Relaxed structures from a DFT study of TaNI4 adsorbed on N-terminated ε-TaN(10-11)

They can include metastable forms and reference structures, such as a clean host or a free molecule. Learned potentials proposed many of the starting structures, and made any amorphous part.

A slab (I4N49Ta49), relaxed in rev-vdW-DF2 with the first 56 atoms held:
102
Lattice="10.7408 0 0 0 10.4199 0 0 0 27.5" pbc="T T F"
N 3.712 1.023 6
N 9.083 3.628 6
N 3.712 6.233 6
N 9.083 8.838 6
Ta 5.541 0 6.553
Ta 0.17 2.605 6.553
Ta 5.541 5.21 6.553
Ta 0.17 7.815 6.553
Ta 2.224 0 6.961
N 7.594 0.559 6.961
Ta 7.594 2.605 6.961
N 2.224 3.164 6.961
Ta 2.224 5.21 6.961
N 7.594 5.769 6.961
Ta 7.594 7.815 6.961
N 2.224 8.374 6.961
Ta 9.648 0 7.369
Ta 4.277 2.605 7.369
Ta 9.648 5.21 7.369
Ta 4.277 7.815 7.369
N 0.735 1.023 7.922
N 6.106 3.628 7.922
N 0.735 6.233 7.922
N 6.106 8.838 7.922
N 5.292 1.023 8.447
N 10.662 3.628 8.447
N 5.292 6.233 8.447
N 10.662 8.838 8.447
Ta 7.12 0 9
Ta 1.75 2.605 9
Ta 7.12 5.21 9
Ta 1.75 7.815 9
Ta 3.803 0 9.408
N 9.174 0.559 9.408
Ta 9.174 2.605 9.408
N 3.803 3.164 9.408
Ta 3.803 5.21 9.408
N 9.174 5.769 9.408
Ta 9.174 7.815 9.408
N 3.803 8.374 9.408
Ta 0.486 0 9.816
Ta 5.857 2.605 9.816
Ta 0.486 5.21 9.816
Ta 5.857 7.815 9.816
N 2.315 1.023 10.369
N 7.685 3.628 10.369
N 2.315 6.233 10.369
N 7.685 8.838 10.369
N 6.872 1.023 10.894
N 1.501 3.628 10.894
N 6.872 6.233 10.894
N 1.501 8.838 10.894
Ta 8.7 0 11.447
Ta 3.33 2.605 11.447
Ta 8.7 5.21 11.447
Ta 3.33 7.815 11.447
N 0.015 5.766 11.845
Ta 5.387 10.409 11.849
N 0.009 0.551 11.855
Ta 0.014 2.593 11.851
N 5.376 3.165 11.868
Ta 5.383 5.207 11.861
Ta 0.01 7.812 11.854
N 5.387 8.363 11.854
Ta 7.442 2.597 12.249
Ta 2.079 5.212 12.261
Ta 7.442 7.819 12.269
Ta 2.065 10.416 12.263
N 3.905 1.021 12.813
N 9.265 3.631 12.788
N 3.888 6.235 12.805
N 9.264 8.849 12.797
N 3.036 8.808 13.324
N 8.424 1.004 13.365
N 3.039 3.597 13.412
N 8.431 6.207 13.357
Ta 10.355 5.201 13.896
Ta 4.97 7.835 13.923
Ta 10.344 10.405 13.93
Ta 4.971 2.614 13.99
Ta 1.434 2.573 14.246
N 6.976 3.202 14.185
N 1.619 0.568 14.32
Ta 6.875 5.201 14.251
N 1.588 5.806 14.252
Ta 1.48 7.819 14.261
N 6.978 8.422 14.267
Ta 6.853 10.412 14.257
Ta 3.722 10.408 14.603
Ta 9.035 2.634 14.685
Ta 3.6 5.269 14.69
Ta 9.072 7.818 14.674
N 10.725 3.577 15.138
N 5.351 0.91 15.169
N 5.368 6.269 15.233
N 10.729 8.779 15.163
N 4.616 3.709 15.754
Ta 5.534 4.968 16.828
I 8.16 6.731 17.097
I 7.826 2.819 17.215
I 2.925 6.207 17.32
I 5.689 4.767 19.581

A slab (I4N49Ta49, net moment 0.3 μB), relaxed in rev-vdW-DF2 with the first 56 atoms held:
102
Lattice="10.7408 0 0 0 10.4199 0 0 0 27.5" pbc="T T F"
N 3.712 1.023 6
N 9.083 3.628 6
N 3.712 6.233 6
N 9.083 8.838 6
Ta 5.541 0 6.553
Ta 0.17 2.605 6.553
Ta 5.541 5.21 6.553
Ta 0.17 7.815 6.553
Ta 2.224 0 6.961
N 7.594 0.559 6.961
Ta 7.594 2.605 6.961
N 2.224 3.164 6.961
Ta 2.224 5.21 6.961
N 7.594 5.769 6.961
Ta 7.594 7.815 6.961
N 2.224 8.374 6.961
Ta 9.648 0 7.369
Ta 4.277 2.605 7.369
Ta 9.648 5.21 7.369
Ta 4.277 7.815 7.369
N 0.735 1.023 7.922
N 6.106 3.628 7.922
N 0.735 6.233 7.922
N 6.106 8.838 7.922
N 5.292 1.023 8.447
N 10.662 3.628 8.447
N 5.292 6.233 8.447
N 10.662 8.838 8.447
Ta 7.12 0 9
Ta 1.75 2.605 9
Ta 7.12 5.21 9
Ta 1.75 7.815 9
Ta 3.803 0 9.408
N 9.174 0.559 9.408
Ta 9.174 2.605 9.408
N 3.803 3.164 9.408
Ta 3.803 5.21 9.408
N 9.174 5.769 9.408
Ta 9.174 7.815 9.408
N 3.803 8.374 9.408
Ta 0.486 0 9.816
Ta 5.857 2.605 9.816
Ta 0.486 5.21 9.816
Ta 5.857 7.815 9.816
N 2.315 1.023 10.369
N 7.685 3.628 10.369
N 2.315 6.233 10.369
N 7.685 8.838 10.369
N 6.872 1.023 10.894
N 1.501 3.628 10.894
N 6.872 6.233 10.894
N 1.501 8.838 10.894
Ta 8.7 0 11.447
Ta 3.33 2.605 11.447
Ta 8.7 5.21 11.447
Ta 3.33 7.815 11.447
Ta 0.019 2.591 11.848
N 0.006 0.545 11.86
N 5.392 3.165 11.864
Ta 5.384 5.206 11.853
N 0.007 5.757 11.867
Ta 0.014 7.802 11.852
N 5.383 8.371 11.857
Ta 5.39 10.413 11.85
Ta 7.456 2.606 12.274
Ta 2.055 5.206 12.274
Ta 7.441 7.825 12.253
Ta 2.065 10.419 12.263
N 3.906 1.024 12.798
N 9.285 3.628 12.809
N 3.897 6.232 12.803
N 9.266 8.831 12.815
N 3.057 3.605 13.339
N 8.403 6.239 13.279
N 3.045 8.822 13.323
N 8.424 0.997 13.357
Ta 4.998 2.639 13.936
Ta 10.305 5.18 13.939
Ta 4.97 7.827 13.934
Ta 10.347 10.39 13.93
Ta 1.507 2.575 14.242
N 1.632 0.563 14.32
N 7.013 3.224 14.294
Ta 6.907 5.225 14.317
N 1.594 5.781 14.329
Ta 1.509 7.796 14.252
N 6.972 8.405 14.267
Ta 6.858 10.416 14.262
Ta 3.731 0.03 14.595
Ta 3.733 5.246 14.606
Ta 9.099 2.565 14.693
Ta 8.989 7.813 14.711
N 0.038 3.529 15.119
N 0.015 8.726 15.121
N 5.371 0.978 15.152
N 5.37 6.198 15.155
N 8.909 5.792 15.615
I 8.491 2.765 17.448
Ta 8.624 5.81 17.463
I 8.33 8.578 17.487
I 6.191 5.553 18.629
I 0.254 5.687 18.65
